Relaxed point defects in SrCa3Ti4O12 (Pm)

Each is one defect in a periodic cell, named by the atoms that it adds and removes. Nearby atoms may have rearranged, and its site needn't be the most stable one. Unless it was free, the lattice is the bulk crystal's, which may come from another functional.

One interstitial O atom (Ca12O49Sr4Ti16, charge -2), loosely relaxed in r2SCAN:
81
Lattice="-10.8412 0 -0.0243 -5.4208 7.6787 5.4498 5.4208 7.6787 -5.4498" pbc="T T T"
Sr 0.007 7.738 -5.367
O -3.945 6.015 -4.055
O 1.574 5.983 -4.009
O -3.908 9.255 -3.975
O 1.58 9.304 -4.024
O -5.934 7.661 -2.922
Ti -5.475 5.776 -2.824
Ti -0.004 5.792 -2.848
O -0.238 7.679 -2.829
Ti -5.422 9.566 -2.834
Ti -0.054 9.921 -2.776
Ca -2.668 7.577 -2.687
Ca 2.546 7.688 -2.654
O -0.701 11.516 -1.865
O -1.801 9.507 -1.811
O -7.028 5.408 -1.683
O -1.567 5.524 -1.736
O -7.044 9.869 -1.712
O -4.303 5.945 -1.372
O 1.148 5.873 -1.283
O -4.399 9.387 -1.288
O 1.134 9.576 -1.307
O 1.134 13.456 -1.306
Ca -0.087 3.837 -0.409
Ca -5.455 3.838 -0.322
O -7.933 7.662 -0.277
Ca -5.51 11.516 -0.278
O -3.056 3.838 -0.228
O -2.508 7.64 -0.217
Ti -2.712 9.601 -0.174
O -3.147 11.517 -0.193
Ti -2.711 13.429 -0.174
Ti -2.731 1.923 -0.053
Ti -8.174 1.975 -0.091
Ti -8.173 5.7 -0.09
Ti -2.732 5.75 -0.052
Sr -0.016 7.709 -0.051
Ti -8.115 9.606 -0.137
Ti -8.114 13.426 -0.137
O -8.632 3.837 0.126
Sr -5.414 7.615 0.083
Ca -10.627 11.515 0.101
O -8.345 11.516 0.126
O -6.633 2.194 1.025
O -1.169 2.232 0.994
O -1.169 5.445 0.993
O -6.632 5.48 1.025
O -6.583 9.74 1
O -1.217 9.883 0.979
O -1.216 13.15 0.978
O -6.581 13.292 0.999
O -3.841 6.05 1.426
O -9.365 9.339 1.395
O -3.848 9.371 1.44
O -9.329 6.098 1.475
O -4.701 3.838 1.887
Ca -2.753 11.515 2.338
Ca -2.523 3.838 2.362
O -11.355 7.693 2.529
Ca -8.221 3.836 2.599
Ti -10.843 5.786 2.615
O -5.66 7.674 2.62
Ti -10.896 9.576 2.625
Ti -5.426 9.559 2.603
O -10.54 11.516 2.57
Ca -8.149 11.517 2.574
O -5.125 11.516 2.568
O -10.583 3.838 2.666
Ti -5.475 5.432 2.675
Ca -2.876 7.667 2.796
Ca -8.091 7.775 2.765
O -7.222 5.845 3.639
O -12.466 5.484 3.737
O -6.988 9.831 3.714
O -12.447 9.944 3.768
O -9.722 9.41 4.077
O -9.821 5.968 4.162
O -4.272 9.482 4.166
O -13.354 7.691 5.174
O -7.928 7.714 5.234
Sr -5.437 7.646 5.396

One interstitial O atom (Ca12O49Sr4Ti16), loosely relaxed in r2SCAN:
81
Lattice="-10.8412 0 -0.0243 -5.4208 7.6787 5.4498 5.4208 7.6787 -5.4498" pbc="T T T"
O -3.848 6.055 -4.021
O 1.577 6.077 -4.018
O 1.549 9.264 -3.987
O -3.885 9.373 -4.047
Ti 0.091 5.749 -2.987
O -0.376 7.732 -2.959
Ti -5.407 5.75 -2.916
O -5.772 7.706 -2.883
Ti -5.434 9.632 -2.908
Ti -0.005 9.595 -2.914
O 0.375 3.891 -2.761
Ca -8.144 7.686 -2.708
Ca -2.794 7.767 -2.711
O -6.951 5.488 -1.699
O -1.455 6.074 -1.695
O -6.959 9.926 -1.692
O -1.563 9.874 -1.67
O -1.789 4.692 -1.407
O 1.221 5.995 -1.352
O -4.228 5.962 -1.321
O 1.179 9.414 -1.332
O -4.252 9.458 -1.346
Ca -5.531 3.865 -0.394
Ca -5.462 11.522 -0.396
Ca -0.068 11.523 -0.37
O -7.837 7.712 -0.267
Ti -8.143 1.944 -0.182
Ca 0.041 3.787 -0.247
Ti -8.159 5.762 -0.186
Ti -8.159 9.6 -0.206
Ti -8.162 13.432 -0.185
Ti -2.713 13.442 -0.197
Ti -2.778 2.011 -0.124
Ti -2.789 5.727 -0.092
O -2.547 7.747 -0.074
Ti -2.743 9.634 -0.141
O -8.556 11.537 -0.079
O -8.49 3.878 -0.019
Sr -5.39 7.706 -0.014
Sr -0.04 7.681 -0.043
O -3.126 11.559 0.006
O -3.308 3.805 0.241
O -6.596 2.24 1.016
O -1.192 2.214 1.047
O -6.583 5.513 1.029
O -1.171 5.5 1.039
O -6.608 9.926 1.031
O -1.173 9.927 1.038
O -6.575 13.132 1.035
O -1.157 13.189 1.026
O -9.296 6.083 1.408
O -9.297 9.342 1.41
O -3.875 6.05 1.48
O -3.904 9.419 1.472
Ca -8.184 11.39 2.24
Ca -8.098 3.839 2.387
Ca -2.68 11.532 2.388
Ca -2.74 3.861 2.491
Ti -10.845 5.756 2.53
Ti -10.865 9.618 2.536
O -10.47 3.866 2.586
Ti -5.437 5.74 2.552
O -11.242 7.71 2.565
O -5.798 7.709 2.591
Ti -5.453 9.647 2.581
O -10.494 11.542 2.609
O -5.093 3.855 2.683
Ca -2.782 7.721 2.737
Ca -8.175 7.72 2.773
O -12.404 9.922 3.742
O -12.369 5.478 3.774
O -6.969 5.472 3.763
O -7.003 9.865 3.783
O -9.661 5.954 4.094
O -4.239 5.977 4.132
O -9.681 9.464 4.102
O -4.255 9.455 4.146
O -13.286 7.708 5.189
O -7.903 7.686 5.202
Sr -10.831 7.701 5.381
Sr -5.44 7.709 5.415

One interstitial O atom (Ca12O49Sr4Ti16, charge +2), loosely relaxed in r2SCAN:
81
Lattice="-10.8412 0 -0.0243 -5.4208 7.6787 5.4498 5.4208 7.6787 -5.4498" pbc="T T T"
Sr 0.004 7.653 -5.436
O -3.989 6.012 -4.1
O 1.516 6.008 -4.023
O -4.012 9.233 -4.033
O 1.544 9.371 -3.997
Ti -5.468 5.736 -2.866
O -5.949 7.708 -2.891
Ti -5.733 9.638 -2.934
Ti 0.028 5.693 -2.845
Ca -2.604 7.257 -2.757
O -0.307 7.697 -2.792
O -3.222 9.459 -2.793
Ti -0.043 9.627 -2.838
Ca 2.533 7.657 -2.634
O -6.96 5.427 -1.642
O -1.514 5.433 -1.644
O -4.119 9.337 -1.632
O -6.965 9.964 -1.638
O -1.394 10.031 -1.527
O -4.214 5.977 -1.401
O 1.201 5.918 -1.314
O 1.229 9.45 -1.307
Ca -5.481 3.858 -0.304
Ca -0.026 3.853 -0.339
O -2.429 7.711 -0.295
Ca -5.522 11.601 -0.296
Ca -0.004 11.57 -0.296
Ti -8.093 1.985 -0.241
O -7.869 7.685 -0.248
Ti -8.165 13.432 -0.163
Ti -2.793 1.921 -0.136
Ti -2.725 5.718 -0.11
Ti -8.144 5.751 -0.133
Ti -8.197 9.619 -0.085
O -3.168 11.5 -0.065
Ti -2.751 13.375 -0.123
O -3.148 3.867 -0.02
Sr -10.815 7.663 -0.025
Sr -5.403 7.676 -0.049
Ti -2.584 9.608 -0.046
O -8.511 11.522 0.033
O -8.534 3.83 0.058
O -1.219 2.268 0.999
O -6.577 9.885 1.032
O -6.646 2.175 1.08
O -6.598 5.52 1.051
O -1.193 5.484 1.056
O -1.173 9.908 1.096
O -1.243 13.123 1.071
O -6.663 13.234 1.116
O -9.296 6.048 1.439
O -3.874 6.074 1.409
O -3.883 9.323 1.375
O -9.283 9.308 1.47
Ca -2.776 3.905 2.443
Ca -2.691 11.548 2.41
Ca -8.082 4.047 2.465
Ca -8.144 11.5 2.451
O -10.487 3.815 2.612
O -5.082 3.877 2.604
Ti -10.85 5.71 2.574
Ti -5.417 5.753 2.565
O -11.252 7.696 2.592
O -5.778 7.702 2.585
Ti -10.816 9.591 2.61
Ti -5.468 9.605 2.576
O -10.506 11.513 2.639
O -5.043 11.514 2.632
Ca -8.157 7.649 2.795
Ca -2.779 7.671 2.785
O -12.366 5.449 3.801
O -6.921 5.55 3.821
O -12.405 9.932 3.77
O -6.99 9.886 3.768
O -9.654 5.929 4.095
O -4.195 5.933 4.077
O -9.726 9.439 4.152
O -4.259 9.431 4.175
O -13.305 7.692 5.211
O -7.933 7.703 5.228
Sr -5.475 7.608 5.381

One interstitial O atom (Ca12O49Sr4Ti16, charge -1, atomic moments summing to 0.9 μB), loosely relaxed in r2SCAN:
81
Lattice="-10.8412 0 -0.0243 -5.4208 7.6787 5.4498 5.4208 7.6787 -5.4498" pbc="T T T"
Sr -0.003 7.71 -5.402
O -3.935 6.018 -4.053
O 1.556 5.974 -4.015
O -3.903 9.27 -3.983
O 1.543 9.263 -4.016
O -5.908 7.661 -2.91
Ti -5.464 5.767 -2.827
Ti -0.015 5.768 -2.841
O -0.284 7.677 -2.844
Ti -5.417 9.567 -2.833
Ti -0.044 9.751 -2.807
Ca -2.7 7.59 -2.666
Ca 2.58 7.658 -2.659
O -0.598 11.516 -2.069
O -1.757 9.527 -1.782
O -7.021 5.414 -1.688
O -1.575 5.499 -1.711
O -7.028 9.858 -1.695
O -4.299 5.935 -1.365
O 1.143 5.885 -1.294
O -4.37 9.395 -1.301
O 1.119 9.543 -1.314
O 1.119 13.49 -1.314
Ca -0.082 3.838 -0.376
Ca -5.486 3.837 -0.319
O -7.934 7.664 -0.279
Ca -5.487 11.515 -0.284
O -2.513 7.639 -0.205
Ti -2.713 9.597 -0.158
O -3.104 11.517 -0.2
Ti -2.713 13.433 -0.158
Ti -2.743 1.926 -0.05
Ti -8.174 1.964 -0.099
O -3.113 3.838 -0.12
Ti -8.174 5.709 -0.1
Ti -8.123 9.606 -0.13
Ti -8.123 13.427 -0.131
Ti -2.744 5.747 -0.05
Sr -5.424 7.644 0.048
Sr -0.02 7.695 -0.032
Ca -10.668 11.516 0.041
O -8.612 3.837 0.099
O -8.392 11.516 0.082
O -6.625 2.181 1.016
O -1.189 2.223 1.013
O -6.624 5.494 1.016
O -1.189 5.453 1.012
O -6.599 9.777 1.015
O -1.216 9.877 0.988
O -1.215 13.156 0.988
O -6.598 13.257 1.013
O -3.878 6.091 1.434
O -9.357 9.336 1.397
O -3.866 9.381 1.435
O -9.323 6.083 1.467
O -4.699 3.837 1.987
Ca -2.487 3.837 2.405
Ca -2.745 11.516 2.358
O -11.329 7.693 2.54
Ca -8.151 11.516 2.528
Ca -8.206 3.836 2.551
Ti -5.465 5.601 2.644
Ti -10.838 5.785 2.617
O -5.705 7.677 2.606
Ti -10.885 9.585 2.623
Ti -5.437 9.584 2.609
O -10.536 11.516 2.555
O -5.124 11.517 2.583
O -10.583 3.838 2.654
Ca -2.841 7.695 2.79
Ca -8.124 7.762 2.784
O -7.178 5.826 3.669
O -6.995 9.856 3.74
O -12.449 5.495 3.754
O -12.442 9.939 3.762
O -9.791 5.96 4.149
O -9.72 9.42 4.085
O -4.277 9.47 4.155
O -13.355 7.689 5.171
O -7.933 7.715 5.244
Sr -5.44 7.657 5.417

One interstitial O atom (Ca12O49Sr4Ti16, charge +1, atomic moments summing to 0.9 μB), loosely relaxed in r2SCAN:
81
Lattice="-10.8412 0 -0.0243 -5.4208 7.6787 5.4498 5.4208 7.6787 -5.4498" pbc="T T T"
O -3.847 6.035 -4.014
O 1.585 6.098 -4.028
O 1.544 9.339 -4.029
O -3.887 9.38 -4.049
Ti 0.113 5.756 -2.996
Ti -5.405 5.747 -2.906
O -5.76 7.701 -2.873
O -0.36 7.728 -2.932
Ti -5.435 9.626 -2.906
Ti -0.025 9.623 -2.908
O 0.365 3.895 -2.768
Ca -8.138 7.71 -2.706
Ca -2.792 7.758 -2.724
O -6.95 5.493 -1.695
O -1.492 6.01 -1.691
O -6.953 9.91 -1.69
O -1.557 9.896 -1.666
O -1.786 4.645 -1.399
O 1.216 5.983 -1.358
O 1.185 9.427 -1.35
O -4.237 5.956 -1.293
O -4.24 9.46 -1.347
Ca -5.543 3.86 -0.399
Ca -5.485 11.522 -0.394
Ca -0.045 11.528 -0.351
O -7.857 7.708 -0.267
Ti -8.147 1.945 -0.175
Ti -2.736 1.917 -0.161
Ca 0.046 3.782 -0.22
Ti -8.159 5.763 -0.189
Ti -8.164 9.599 -0.205
Ti -8.157 13.434 -0.176
Ti -2.712 13.422 -0.193
O -2.534 7.742 -0.104
Sr -0.028 7.682 -0.055
Ti -2.748 9.669 -0.146
O -8.533 11.534 -0.09
O -8.478 3.873 -0.03
Ti -2.822 5.828 -0.018
Sr -5.425 7.722 -0.021
O -3.145 11.557 0.022
O -3.243 3.83 0.162
O -6.603 2.238 1.026
O -1.194 2.19 1.047
O -6.583 5.518 1.035
O -1.191 5.512 1.043
O -6.612 9.913 1.036
O -1.183 9.923 1.038
O -6.568 13.146 1.034
O -1.164 13.189 1.029
O -9.307 6.062 1.398
O -9.307 9.349 1.394
O -3.878 6.087 1.496
O -3.905 9.399 1.463
Ca -8.202 11.385 2.234
Ca -8.122 3.841 2.375
Ca -2.67 11.531 2.412
Ca -2.71 3.853 2.507
Ti -10.85 5.756 2.531
Ti -10.869 9.617 2.532
O -10.493 3.864 2.583
Ti -5.466 5.749 2.576
O -11.23 7.709 2.564
O -5.814 7.712 2.611
Ti -5.443 9.646 2.566
O -10.508 11.539 2.613
O -5.072 3.865 2.658
Ca -8.194 7.701 2.73
Ca -2.771 7.74 2.776
O -6.97 5.448 3.768
O -12.367 5.49 3.776
O -12.394 9.906 3.751
O -6.993 9.88 3.789
O -9.649 5.956 4.092
O -4.242 5.964 4.134
O -9.657 9.455 4.087
O -4.246 9.456 4.137
O -13.302 7.706 5.204
O -7.884 7.684 5.185
Sr -10.853 7.711 5.373
Sr -5.413 7.693 5.429
